Relaxed point defects in La2Ti2SiO9 (P21/c)

Each is one defect in a periodic cell, named by the atoms that it adds and removes. Nearby atoms may have rearranged, and its site needn't be the most stable one. Unless it was free, the lattice is the bulk crystal's, which may come from another functional.

One Si vacancy (La16O72Si7Ti16, charge -3, atomic moments summing to 0.8 μB), loosely relaxed in r2SCAN:
111
Lattice="0.9478 0 -9.8831 0 -11.5822 0 -12.8006 0 -0.0777" pbc="T T T"
O -8.632 -10.866 -9.902
O -8.615 -8.204 -9.851
O -0.849 -9.835 -9.839
La -6.459 -4.177 -9.814
O -7.234 -1.901 -9.819
La 0.037 -7.382 -9.598
Si -2.262 -10.597 -9.525
O -8.743 -4.766 -9.488
O -6.322 -9.118 -9.15
O -0.018 -2.428 -9.226
Ti -3.734 -1.946 -9.052
Ti -9.977 -9.64 -8.965
O -0.075 -5.113 -9.006
O -6.406 -6.424 -8.934
O -11.1 -10.904 -8.361
Ti -1.145 -3.814 -8.399
O -4.772 -0.658 -8.388
Ti -7.437 -7.738 -8.28
O -4.807 -3.348 -8.214
O -8.852 -1.044 -8.178
O -11.133 -8.253 -8.1
O -2.406 -10.543 -7.898
Si -8.891 -4.824 -7.866
O -3.78 -7.59 -7.666
La -4.726 -10.028 -7.561
O -10.304 -4.074 -7.551
La -10.997 -1.588 -7.631
O -2.512 -5.165 -7.502
O -2.545 -2.417 -7.492
O -8.851 -9.134 -7.381
O -1.088 -7.549 -7.38
O -8.874 -6.427 -7.408
O -7.604 -4.027 -7.256
La -6.866 -1.554 -7.217
La -0.194 -9.988 -7.138
Si -2.494 -6.777 -7.063
O -0.282 -3.337 -6.772
O -6.544 -8.204 -6.689
Ti -3.919 -3.831 -6.588
O -6.671 -10.915 -6.459
Ti -10.235 -7.71 -6.484
O -0.269 -0.66 -6.506
O -11.389 -6.459 -5.95
O -4.941 -5.168 -5.976
Ti -1.365 -1.942 -5.915
Ti -7.775 -9.663 -5.778
O -5.036 -2.473 -5.738
O -11.369 -9.083 -5.625
O -2.632 -6.847 -5.435
La -11.404 -4.216 -5.272
O -4.023 -9.798 -5.189
O -10.61 -2.002 -5.189
La -4.931 -7.375 -5.091
O -2.769 -3.37 -5.02
O -2.757 -0.633 -5.029
O -9.07 -10.646 -4.889
O -1.325 -9.839 -4.9
O -9.081 -8.041 -4.913
La -6.942 -4.262 -4.874
O -7.709 -2.03 -4.849
La -0.438 -7.406 -4.653
Si -2.734 -10.607 -4.584
O -9.221 -4.882 -4.514
O -0.502 -2.461 -4.3
O -6.782 -9.081 -4.201
Ti -10.397 -9.647 -4.053
Ti -4.188 -1.962 -4.108
O -0.551 -5.144 -4.038
O -6.817 -6.429 -3.9
O -5.237 -0.648 -3.501
O -11.555 -10.882 -3.421
Ti -1.623 -3.84 -3.449
Ti -7.909 -7.728 -3.341
O -5.275 -3.354 -3.277
O -11.606 -8.198 -3.133
O -2.875 -10.546 -2.958
Si -9.36 -4.842 -2.891
La -11.454 -1.557 -2.857
O -4.25 -7.595 -2.713
La -5.183 -10.026 -2.612
O -2.991 -5.164 -2.557
O -10.767 -4.067 -2.602
O -3.013 -2.417 -2.549
La -7.351 -1.553 -2.466
O -9.309 -9.119 -2.445
O -1.561 -7.543 -2.42
O -9.32 -6.425 -2.376
O -8.076 -4.008 -2.321
La -0.659 -9.992 -2.19
Si -2.97 -6.774 -2.11
O -0.753 -3.335 -1.833
O -9.476 -0.987 -1.839
O -7.021 -8.254 -1.723
Ti -4.403 -3.805 -1.642
O -0.733 -0.671 -1.619
O -7.125 -10.928 -1.525
Ti -10.716 -7.711 -1.544
O -5.426 -5.137 -1.015
Ti -1.824 -1.925 -0.976
Ti -8.209 -9.656 -0.88
O -11.814 -6.439 -0.923
O -5.528 -2.435 -0.82
O -11.854 -9.101 -0.677
O -3.114 -6.833 -0.483
La -11.891 -4.14 -0.337
O -4.5 -9.789 -0.245
La -5.417 -7.351 -0.15
O -11.09 -1.874 -0.226
O -3.248 -3.346 -0.079
Si -9.626 -1.052 -0.075
O -3.232 -0.621 -0.093

One interstitial O atom (La16O73Si8Ti16, charge -2), loosely relaxed in r2SCAN:
113
Lattice="0.9478 0 -9.8831 0 -11.5822 0 -12.8006 0 -0.0777" pbc="T T T"
O -10.034 -1.786 -9.944
O -8.607 -10.97 -9.789
O -0.846 -9.868 -9.815
O -8.592 -8.18 -9.823
La -6.409 -4.198 -9.764
O -7.332 -1.79 -9.642
Si -2.266 -10.603 -9.506
La 0.105 -7.385 -9.547
O -8.685 -4.666 -9.375
O -0.265 -5.087 -9.189
O -0.038 -2.457 -9.218
O -6.298 -9.091 -9.116
Ti -3.69 -1.933 -9.034
Ti -10.012 -9.725 -8.917
O -6.366 -6.409 -8.936
O -11.069 -11.06 -8.387
O -10.878 -6.209 -8.419
Ti -1.2 -3.849 -8.388
O -4.733 -0.622 -8.404
Ti -7.42 -7.724 -8.298
O -4.799 -3.313 -8.172
O -11.342 -8.604 -8.053
O -2.431 -10.556 -7.881
Si -8.784 -4.696 -7.749
La -11.141 -1.671 -7.718
O -3.782 -7.595 -7.625
La -4.713 -10.002 -7.509
O -2.544 -5.162 -7.469
O -2.543 -2.421 -7.457
O -8.906 -8.983 -7.406
O -1.08 -7.528 -7.339
O -10.14 -3.898 -7.324
La -6.69 -1.521 -7.273
O -8.62 -6.28 -7.236
O -7.472 -3.889 -7.199
La -0.224 -10.059 -7.093
Ti -10.377 -7.251 -7.097
Si -2.493 -6.782 -7.022
O -8.98 -1.039 -6.941
O -0.257 -3.39 -6.763
O -6.549 -8.239 -6.66
Ti -3.924 -3.848 -6.55
O -6.717 -10.892 -6.456
O -0.272 -0.737 -6.479
O -4.968 -5.159 -5.937
Ti -1.368 -2.006 -5.888
Ti -7.754 -9.542 -5.806
O -11.342 -6.455 -5.774
O -5.049 -2.468 -5.696
O -11.51 -9.246 -5.524
O -2.638 -6.835 -5.397
Si -9.118 -0.983 -5.315
La -11.39 -4.213 -5.2
O -4.036 -9.829 -5.142
La -4.922 -7.366 -5.044
O -2.771 -3.394 -4.988
O -10.518 -1.753 -4.981
O -2.753 -0.67 -4.986
O -9.099 -10.957 -4.892
O -1.347 -9.87 -4.868
O -9.053 -8.306 -4.802
La -6.925 -4.241 -4.82
La -0.418 -7.445 -4.651
O -7.822 -1.791 -4.716
Si -2.742 -10.634 -4.543
O -9.198 -4.741 -4.446
O -0.475 -2.511 -4.279
O -6.744 -9.118 -4.214
Ti -10.521 -9.651 -4.098
Ti -4.148 -1.959 -4.084
O -6.885 -6.443 -3.979
O -0.533 -5.158 -4.004
O -5.198 -0.656 -3.459
Ti -7.949 -7.782 -3.364
Ti -1.609 -3.883 -3.401
O -11.556 -10.962 -3.316
O -5.293 -3.342 -3.235
O -11.598 -8.312 -3.131
O -2.876 -10.58 -2.916
Si -9.337 -4.816 -2.82
O -4.251 -7.595 -2.695
La -11.618 -1.613 -2.741
La -5.166 -10.017 -2.591
O -2.982 -5.178 -2.513
O -10.746 -4.058 -2.495
O -3.007 -2.444 -2.525
O -9.295 -9.151 -2.366
O -1.556 -7.577 -2.425
O -9.294 -6.43 -2.394
La -7.172 -1.57 -2.355
La -0.661 -9.994 -2.154
O -8.047 -3.996 -2.234
Si -2.95 -6.806 -2.085
O -9.434 -1.048 -1.984
O -0.725 -3.341 -1.799
O -6.983 -8.298 -1.72
Ti -10.688 -7.755 -1.557
Ti -4.389 -3.843 -1.628
O -0.762 -0.679 -1.553
O -7.118 -10.955 -1.482
O -11.846 -6.459 -1.189
O -5.417 -5.157 -1.001
Ti -8.156 -9.606 -0.886
Ti -1.846 -1.954 -0.947
O -5.541 -2.463 -0.765
O -11.799 -9.126 -0.648
O -3.099 -6.884 -0.465
Si -9.581 -0.999 -0.356
O -4.498 -9.792 -0.231
La -11.857 -4.326 -0.237
La -5.379 -7.373 -0.133
O -3.283 -3.328 -0.057
O -3.243 -0.638 -0.065

One interstitial O atom (La16O73Si8Ti16, charge -1, atomic moments summing to 0.9 μB), loosely relaxed in r2SCAN:
113
Lattice="0.9478 0 -9.8831 0 -11.5822 0 -12.8006 0 -0.0777" pbc="T T T"
O -8.616 -10.985 -9.807
O -0.836 -9.849 -9.812
O -8.595 -8.222 -9.83
La -6.445 -4.217 -9.761
O -7.345 -1.812 -9.668
Si -2.255 -10.596 -9.508
La 0.047 -7.384 -9.545
O -8.717 -4.815 -9.374
O -0.031 -2.443 -9.229
O -6.301 -9.112 -9.134
O -0.19 -5.08 -9.149
Ti -3.692 -1.934 -9.043
Ti -9.975 -9.74 -8.936
O -6.379 -6.433 -8.913
O -11.076 -11.029 -8.363
Ti -1.184 -3.834 -8.396
O -4.738 -0.626 -8.417
Ti -7.432 -7.739 -8.277
O -4.813 -3.312 -8.182
O -11.238 -8.518 -8.07
O -10.937 -6.429 -8.131
O -2.402 -10.551 -7.881
Si -8.823 -4.817 -7.743
La -11.145 -1.659 -7.726
O -3.771 -7.587 -7.636
La -4.686 -10.006 -7.527
O -2.527 -5.152 -7.481
O -2.542 -2.417 -7.472
O -8.862 -9.094 -7.387
O -10.234 -4.047 -7.417
O -1.071 -7.521 -7.316
La -6.695 -1.55 -7.301
O -8.638 -6.378 -7.165
O -7.547 -3.931 -7.21
La -0.204 -10.031 -7.096
Si -2.492 -6.768 -7.026
O -8.981 -1.042 -6.953
O -0.254 -3.357 -6.775
O -6.52 -8.281 -6.674
Ti -10.306 -7.55 -6.647
Ti -3.925 -3.839 -6.563
O -0.269 -0.706 -6.499
O -6.674 -10.93 -6.437
O -4.972 -5.151 -5.953
Ti -1.376 -1.972 -5.902
Ti -7.713 -9.593 -5.815
O -5.058 -2.463 -5.708
O -11.377 -9.07 -5.616
O -11.265 -6.459 -5.572
O -2.649 -6.81 -5.401
Si -9.117 -0.975 -5.325
O -4.017 -9.801 -5.154
La -11.402 -4.187 -5.217
La -4.925 -7.36 -5.061
O -2.776 -3.371 -5
O -10.522 -1.746 -5.003
O -2.747 -0.647 -5.006
O -9.098 -10.941 -4.902
O -1.317 -9.853 -4.879
O -9.06 -8.222 -4.896
La -6.933 -4.229 -4.839
O -7.825 -1.782 -4.723
Si -2.725 -10.613 -4.56
La -0.459 -7.41 -4.613
O -9.205 -4.706 -4.455
O -0.484 -2.482 -4.293
O -6.779 -9.108 -4.204
Ti -10.492 -9.621 -4.062
Ti -4.155 -1.95 -4.094
O -6.887 -6.426 -3.978
O -0.544 -5.129 -4.023
O -5.199 -0.641 -3.467
O -11.565 -10.93 -3.429
Ti -7.957 -7.742 -3.384
Ti -1.622 -3.855 -3.413
O -5.297 -3.326 -3.243
O -11.618 -8.307 -3.122
O -2.863 -10.56 -2.933
Si -9.35 -4.805 -2.832
La -11.63 -1.604 -2.774
O -4.26 -7.58 -2.697
La -5.154 -10.004 -2.598
O -2.989 -5.158 -2.522
O -10.763 -4.049 -2.507
O -3.008 -2.428 -2.533
O -9.311 -9.146 -2.432
O -1.565 -7.552 -2.41
O -9.327 -6.426 -2.417
La -7.171 -1.571 -2.355
La -0.67 -9.974 -2.159
O -8.063 -3.997 -2.223
Si -2.966 -6.781 -2.086
O -9.455 -1.044 -2.006
O -0.718 -3.317 -1.815
O -7.017 -8.271 -1.73
Ti -4.402 -3.839 -1.628
O -0.75 -0.661 -1.565
O -7.12 -10.942 -1.498
Ti -10.7 -7.759 -1.539
O -11.838 -6.474 -1.072
O -5.433 -5.151 -0.997
Ti -1.846 -1.936 -0.958
Ti -8.144 -9.594 -0.894
O -5.542 -2.461 -0.771
O -11.797 -9.15 -0.654
O -3.112 -6.848 -0.463
Si -9.589 -1.012 -0.378
La -11.849 -4.285 -0.273
O -4.486 -9.787 -0.235
La -5.384 -7.379 -0.134
O -3.272 -3.33 -0.066
O -10.989 -1.798 -0.072
O -3.231 -0.628 -0.075

One interstitial La atom (La17O72Si8Ti16, charge +3), loosely relaxed in r2SCAN:
113
Lattice="0.9478 0 -9.8831 0 -11.5822 0 -12.8006 0 -0.0777" pbc="T T T"
O -0.84 -9.83 -9.859
O -8.651 -10.915 -9.761
O -8.608 -8.199 -9.777
La -0.013 -7.477 -9.81
La -6.485 -4.189 -9.738
O -7.389 -1.779 -9.635
Si -2.255 -10.586 -9.529
O -8.804 -4.749 -9.396
O -0.061 -2.364 -9.339
O -6.312 -9.092 -9.095
O -0.114 -5.039 -9.136
Ti -3.764 -1.885 -9.124
Ti -9.972 -9.607 -8.906
O -6.414 -6.403 -8.875
Ti -1.259 -3.561 -8.598
O -4.786 -0.608 -8.471
O -11.107 -10.838 -8.289
Ti -7.435 -7.712 -8.235
O -4.795 -3.303 -8.23
O -11.19 -8.055 -7.97
O -2.37 -10.567 -7.902
Si -8.926 -4.852 -7.773
La -11.161 -1.553 -7.759
O -3.845 -7.572 -7.638
O -2.494 -2.388 -7.597
La -4.667 -10.005 -7.533
O -1.13 -7.486 -7.503
O -2.441 -5.152 -7.472
O -10.423 -4.224 -7.424
O -8.875 -9.138 -7.302
O -8.831 -6.447 -7.309
La -6.735 -1.548 -7.304
O -7.695 -3.961 -7.171
La -0.226 -9.933 -7.089
Si -2.569 -6.777 -7.064
La 0.23 -5.605 -6.997
O -9.027 -0.992 -6.944
O -0.23 -3.302 -6.849
O -6.551 -8.259 -6.627
Ti -3.907 -3.829 -6.618
O -0.256 -0.637 -6.535
O -6.631 -10.946 -6.405
Ti -10.148 -7.813 -6.373
O -4.911 -5.151 -5.988
Ti -1.359 -1.898 -5.928
Ti -7.637 -9.629 -5.752
O -5.04 -2.458 -5.778
O -11.12 -6.452 -5.573
O -11.338 -9.106 -5.532
O -2.545 -6.873 -5.441
Si -9.101 -0.939 -5.314
O -3.989 -9.759 -5.182
La -4.895 -7.377 -5.052
O -2.73 -3.32 -5.091
O -2.734 -0.605 -5.078
O -10.514 -1.683 -4.952
O -1.293 -9.806 -4.859
La -6.882 -4.228 -4.877
La -11.16 -3.965 -4.939
O -9.058 -10.933 -4.825
O -9.024 -8.259 -4.817
O -7.829 -1.8 -4.758
Si -2.714 -10.579 -4.586
La -0.422 -7.457 -4.4
O -9.116 -4.775 -4.392
O -0.487 -5.068 -4.274
O -0.462 -2.411 -4.336
O -6.73 -9.11 -4.155
Ti -4.17 -1.886 -4.185
Ti -10.408 -9.65 -3.924
O -6.849 -6.427 -3.936
Ti -1.61 -3.825 -3.539
O -5.217 -0.609 -3.545
O -11.555 -10.907 -3.362
Ti -7.865 -7.744 -3.293
O -5.307 -3.283 -3.317
O -2.848 -10.574 -2.958
O -11.57 -8.284 -3.046
Si -9.247 -4.836 -2.763
O -4.262 -7.572 -2.711
O -3.005 -2.388 -2.651
La -11.621 -1.506 -2.712
La -5.123 -10.015 -2.56
O -3.001 -5.122 -2.639
O -10.683 -4.048 -2.527
O -9.298 -9.149 -2.36
O -1.586 -7.49 -2.38
La -7.195 -1.541 -2.396
O -9.266 -6.432 -2.32
La -0.686 -10.024 -2.173
O -8.015 -3.967 -2.177
Si -3.021 -6.707 -2.12
O -9.457 -0.966 -1.98
O -0.744 -3.299 -1.917
O -6.995 -8.28 -1.686
Ti -4.469 -3.837 -1.736
O -0.764 -0.638 -1.609
Ti -10.652 -7.715 -1.459
O -7.098 -10.949 -1.434
O -5.47 -5.126 -1.059
Ti -1.932 -1.883 -1.129
O -11.814 -6.432 -0.965
Ti -8.128 -9.638 -0.817
O -5.567 -2.44 -0.835
O -11.844 -9.071 -0.595
O -3.133 -6.738 -0.496
La -11.862 -4.162 -0.404
Si -9.599 -0.945 -0.352
O -4.483 -9.743 -0.212
O -3.281 -3.313 -0.206
O -3.258 -0.604 -0.16
La -5.411 -7.343 -0.129
O -11.029 -1.708 -0.078

One interstitial La atom (La17O72Si8Ti16, charge +2, atomic moments summing to 0.9 μB), loosely relaxed in r2SCAN:
113
Lattice="0.9478 0 -9.8831 0 -11.5822 0 -12.8006 0 -0.0777" pbc="T T T"
O -0.843 -9.827 -9.857
O -8.644 -10.912 -9.767
O -8.606 -8.195 -9.787
La 0.008 -7.453 -9.828
La -6.472 -4.195 -9.747
O -7.385 -1.777 -9.639
Si -2.257 -10.582 -9.526
O -8.79 -4.752 -9.398
O -0.01 -2.388 -9.331
O -0.043 -5.123 -9.227
O -6.317 -9.094 -9.099
Ti -3.735 -1.902 -9.122
Ti -9.983 -9.594 -8.909
O -6.416 -6.408 -8.87
Ti -1.247 -3.575 -8.516
O -4.771 -0.618 -8.469
O -11.105 -10.835 -8.3
Ti -7.442 -7.716 -8.24
O -4.798 -3.314 -8.219
O -11.169 -8.065 -7.999
O -2.375 -10.55 -7.898
Si -8.918 -4.842 -7.777
La -11.179 -1.552 -7.755
O -3.84 -7.581 -7.626
O -2.522 -2.374 -7.551
La -4.675 -10.024 -7.538
O -1.12 -7.484 -7.469
O -2.444 -5.168 -7.445
O -10.413 -4.213 -7.433
O -8.873 -9.135 -7.311
O -8.836 -6.44 -7.312
La -6.719 -1.552 -7.308
O -7.682 -3.962 -7.172
La -0.223 -9.921 -7.1
La 0.223 -5.559 -7.083
Si -2.565 -6.788 -7.04
O -9.019 -1.003 -6.944
O -0.179 -3.27 -6.759
O -6.557 -8.263 -6.631
Ti -3.909 -3.818 -6.606
O -0.267 -0.607 -6.535
O -6.639 -10.946 -6.406
Ti -10.156 -7.799 -6.384
O -4.915 -5.148 -5.973
Ti -1.346 -1.894 -5.929
Ti -7.651 -9.63 -5.761
O -5.042 -2.459 -5.764
O -11.152 -6.446 -5.62
O -11.336 -9.106 -5.55
O -2.566 -6.888 -5.417
Si -9.1 -0.947 -5.315
O -3.998 -9.756 -5.184
La -4.909 -7.373 -5.052
O -2.731 -3.315 -5.08
O -2.74 -0.597 -5.064
O -10.515 -1.683 -4.953
O -1.299 -9.801 -4.864
La -6.876 -4.221 -4.865
La -11.202 -3.964 -4.944
O -9.061 -10.935 -4.836
O -9.034 -8.251 -4.829
O -7.827 -1.801 -4.751
Si -2.72 -10.575 -4.587
La -0.423 -7.438 -4.419
O -9.124 -4.776 -4.415
O -0.476 -2.391 -4.299
O -6.744 -9.114 -4.161
O -0.5 -5.068 -4.249
Ti -4.159 -1.893 -4.159
Ti -10.418 -9.652 -3.942
O -6.859 -6.431 -3.937
Ti -1.611 -3.803 -3.528
O -5.211 -0.607 -3.527
O -11.557 -10.911 -3.375
Ti -7.876 -7.747 -3.297
O -5.301 -3.272 -3.301
O -11.568 -8.287 -3.069
O -2.856 -10.551 -2.957
Si -9.254 -4.835 -2.787
O -4.272 -7.577 -2.714
La -11.636 -1.513 -2.707
La -5.131 -10.019 -2.564
O -3.009 -5.127 -2.629
O -2.991 -2.388 -2.642
O -10.684 -4.049 -2.538
O -9.297 -9.158 -2.376
O -1.592 -7.49 -2.389
La -7.184 -1.541 -2.391
O -9.265 -6.433 -2.343
La -0.69 -10.028 -2.183
O -8.015 -3.975 -2.196
Si -3.028 -6.711 -2.123
O -9.455 -0.966 -1.982
O -0.738 -3.3 -1.906
O -7.004 -8.279 -1.689
Ti -4.45 -3.838 -1.701
O -0.77 -0.634 -1.599
Ti -10.646 -7.725 -1.482
O -7.103 -10.944 -1.432
Ti -1.918 -1.911 -1.076
O -11.784 -6.439 -1.004
O -5.466 -5.137 -1.04
Ti -8.14 -9.639 -0.819
O -5.596 -2.457 -0.815
O -11.835 -9.08 -0.616
O -3.141 -6.764 -0.499
La -11.869 -4.168 -0.407
Si -9.596 -0.942 -0.354
O -4.486 -9.742 -0.213
O -3.297 -3.28 -0.228
La -5.413 -7.343 -0.123
O -11.024 -1.699 -0.077
O -3.256 -0.598 -0.142

One interstitial Ti atom (La16O72Si8Ti17, charge +4), loosely relaxed in r2SCAN:
113
Lattice="0.9478 0 -9.8831 0 -11.5822 0 -12.8006 0 -0.0777" pbc="T T T"
O -0.93 -9.824 -9.863
O -8.599 -10.904 -9.791
O -8.594 -8.176 -9.837
La -6.472 -4.199 -9.846
La 0.012 -7.265 -9.653
O -7.346 -1.767 -9.695
Si -2.345 -10.636 -9.605
O -8.759 -4.742 -9.442
O -0.039 -2.44 -9.295
O -6.281 -9.084 -9.107
Ti -3.737 -1.934 -9.09
O -0.036 -5.083 -8.962
Ti -9.973 -9.606 -8.938
O -6.391 -6.394 -8.907
O -11.166 -10.855 -8.477
O -4.758 -0.619 -8.459
Ti -1.184 -3.8 -8.441
Ti -7.386 -7.72 -8.299
O -4.845 -3.309 -8.23
O -2.418 -10.628 -7.969
O -11.118 -8.218 -8.023
Si -8.882 -4.713 -7.822
La -11.173 -1.549 -7.848
O -3.765 -7.569 -7.651
La -4.643 -10.003 -7.511
La -0.33 -9.813 -7.471
O -2.52 -5.117 -7.525
O -10.308 -3.98 -7.506
O -2.544 -2.398 -7.528
O -8.842 -9.095 -7.353
O -1.08 -7.499 -7.398
O -8.876 -6.338 -7.339
La -6.722 -1.548 -7.344
O -7.598 -3.93 -7.223
Si -2.491 -6.725 -7.075
O -9.026 -0.925 -6.975
O -0.25 -3.229 -6.814
O -6.548 -8.216 -6.657
Ti -10.089 -7.583 -6.582
Ti -3.969 -3.835 -6.63
O -6.614 -10.916 -6.401
O -0.268 -0.536 -6.443
O -4.985 -5.135 -5.973
Ti -1.464 -2.039 -5.921
Ti -7.65 -9.607 -5.817
O -11.352 -6.59 -5.801
O -5.08 -2.461 -5.752
O -11.398 -9.831 -5.652
O -2.605 -6.782 -5.443
Si -9.167 -0.841 -5.359
La -11.432 -4.23 -5.328
O -3.789 -9.739 -5.218
Ti -12.183 -11.301 -5.056
La -4.886 -7.321 -5.086
O -2.727 -3.339 -5.082
O -10.779 -1.253 -5.107
O -2.76 -0.685 -5.04
O -9.222 -8.241 -4.875
La -6.97 -4.185 -4.862
O -8.989 -10.87 -4.807
O -1.079 -10.18 -4.768
O -8.06 -1.835 -4.715
La -0.518 -7.366 -4.6
Si -2.667 -10.697 -4.54
O -9.272 -4.778 -4.538
O -0.46 -2.388 -4.321
O -6.801 -9.047 -4.202
O -0.527 -5.108 -4.104
Ti -4.208 -1.939 -4.134
O -6.873 -6.39 -3.963
Ti -10.261 -9.534 -3.868
O -5.236 -0.609 -3.547
Ti -1.634 -3.844 -3.441
O -11.587 -10.993 -3.318
Ti -7.866 -7.679 -3.296
O -5.322 -3.298 -3.283
O -11.543 -8.32 -3.19
O -2.845 -10.574 -2.931
Si -9.377 -4.818 -2.906
O -4.244 -7.578 -2.727
La -5.141 -9.982 -2.634
O -2.981 -5.143 -2.615
O -10.792 -4.063 -2.577
O -3.01 -2.438 -2.599
La -11.603 -1.745 -2.605
O -9.279 -9.198 -2.37
O -1.548 -7.526 -2.416
O -9.338 -6.437 -2.443
La -7.199 -1.547 -2.408
O -8.097 -3.99 -2.322
Si -2.971 -6.748 -2.137
La -0.707 -9.989 -2.046
O -9.468 -0.954 -2.017
O -0.738 -3.345 -1.853
O -7.028 -8.222 -1.708
Ti -4.426 -3.832 -1.672
O -0.744 -0.69 -1.591
O -7.086 -10.924 -1.469
Ti -10.681 -7.691 -1.497
O -5.453 -5.147 -1.06
O -11.796 -6.417 -0.982
Ti -1.903 -1.935 -1.022
Ti -8.102 -9.645 -0.804
O -5.558 -2.469 -0.818
O -11.834 -9.033 -0.643
O -3.092 -6.758 -0.507
Si -9.566 -0.931 -0.387
O -4.548 -9.777 -0.279
La -11.874 -4.195 -0.292
O -3.277 -0.644 -0.192
La -5.355 -7.332 -0.125
O -3.258 -3.356 -0.111
O -10.981 -1.717 -0.095

One interstitial Ti atom (La16O72Si8Ti17, charge +3, atomic moments summing to 0.9 μB), loosely relaxed in r2SCAN:
113
Lattice="0.9478 0 -9.8831 0 -11.5822 0 -12.8006 0 -0.0777" pbc="T T T"
O -8.608 -10.903 -9.804
O -0.919 -9.831 -9.843
O -8.599 -8.18 -9.837
La -6.475 -4.204 -9.834
O -7.35 -1.766 -9.692
Si -2.334 -10.636 -9.58
La 0.03 -7.289 -9.642
O -8.761 -4.746 -9.433
O -0.04 -2.457 -9.293
O -6.287 -9.081 -9.134
Ti -3.733 -1.939 -9.086
O -0.037 -5.096 -8.968
Ti -9.97 -9.593 -8.934
O -6.392 -6.397 -8.916
O -4.755 -0.625 -8.457
O -11.142 -10.857 -8.431
Ti -1.184 -3.819 -8.44
Ti -7.384 -7.74 -8.318
O -4.841 -3.315 -8.226
O -11.107 -8.213 -8.022
O -2.419 -10.618 -7.946
La -11.174 -1.554 -7.856
Si -8.885 -4.729 -7.812
O -3.763 -7.574 -7.654
La -4.658 -9.998 -7.528
O -2.517 -5.126 -7.517
O -10.307 -3.985 -7.499
O -2.544 -2.406 -7.529
La -0.302 -9.822 -7.425
O -8.827 -9.097 -7.361
O -1.075 -7.5 -7.39
O -8.876 -6.347 -7.325
La -6.716 -1.55 -7.344
O -7.599 -3.938 -7.219
Si -2.49 -6.737 -7.066
O -9.018 -0.954 -6.984
O -0.253 -3.251 -6.815
O -6.528 -8.225 -6.67
Ti -3.961 -3.84 -6.624
Ti -10.086 -7.6 -6.545
O -0.268 -0.564 -6.475
O -6.618 -10.921 -6.412
O -4.977 -5.14 -5.971
Ti -1.447 -2.026 -5.938
Ti -7.641 -9.592 -5.816
O -11.338 -6.56 -5.801
O -5.078 -2.466 -5.75
O -11.457 -9.635 -5.597
O -2.604 -6.801 -5.435
Si -9.158 -0.849 -5.369
La -11.433 -4.226 -5.317
O -3.813 -9.745 -5.217
La -4.895 -7.326 -5.082
O -2.73 -3.341 -5.078
O -10.761 -1.263 -5.107
Ti -12.184 -11.303 -5.042
O -2.765 -0.686 -5.042
O -9.161 -8.216 -4.891
La -6.962 -4.201 -4.862
O -8.993 -10.869 -4.843
O -1.105 -10.162 -4.781
O -8.042 -1.829 -4.719
La -0.483 -7.385 -4.611
Si -2.678 -10.693 -4.545
O -9.268 -4.751 -4.533
O -0.461 -2.383 -4.33
O -6.776 -9.055 -4.206
O -0.532 -5.107 -4.105
Ti -4.2 -1.94 -4.135
Ti -10.345 -9.588 -3.953
O -6.887 -6.395 -3.979
O -5.232 -0.615 -3.545
Ti -1.638 -3.849 -3.448
Ti -7.893 -7.696 -3.315
O -5.319 -3.304 -3.284
O -11.6 -10.976 -3.25
O -11.573 -8.293 -3.166
O -2.852 -10.577 -2.934
Si -9.373 -4.804 -2.9
O -4.244 -7.577 -2.721
La -5.148 -9.989 -2.623
O -2.98 -5.143 -2.61
O -10.788 -4.047 -2.574
O -3.015 -2.435 -2.593
La -11.616 -1.719 -2.607
O -9.279 -9.129 -2.389
O -1.55 -7.528 -2.425
O -9.335 -6.415 -2.442
La -7.197 -1.544 -2.402
O -8.091 -3.978 -2.314
Si -2.966 -6.751 -2.135
La -0.711 -9.977 -2.042
O -9.465 -0.966 -2.02
O -0.74 -3.342 -1.859
O -7.007 -8.222 -1.725
Ti -4.427 -3.832 -1.671
O -0.76 -0.686 -1.575
O -7.109 -10.918 -1.505
Ti -10.684 -7.706 -1.532
O -5.453 -5.148 -1.056
O -11.8 -6.421 -0.981
Ti -1.904 -1.94 -1.017
Ti -8.132 -9.618 -0.868
O -5.556 -2.469 -0.817
O -11.84 -9.036 -0.634
O -3.085 -6.767 -0.505
Si -9.567 -0.927 -0.39
O -4.538 -9.785 -0.268
La -11.871 -4.205 -0.305
O -3.271 -0.648 -0.165
La -5.359 -7.341 -0.131
O -3.261 -3.365 -0.108
O -10.984 -1.714 -0.099
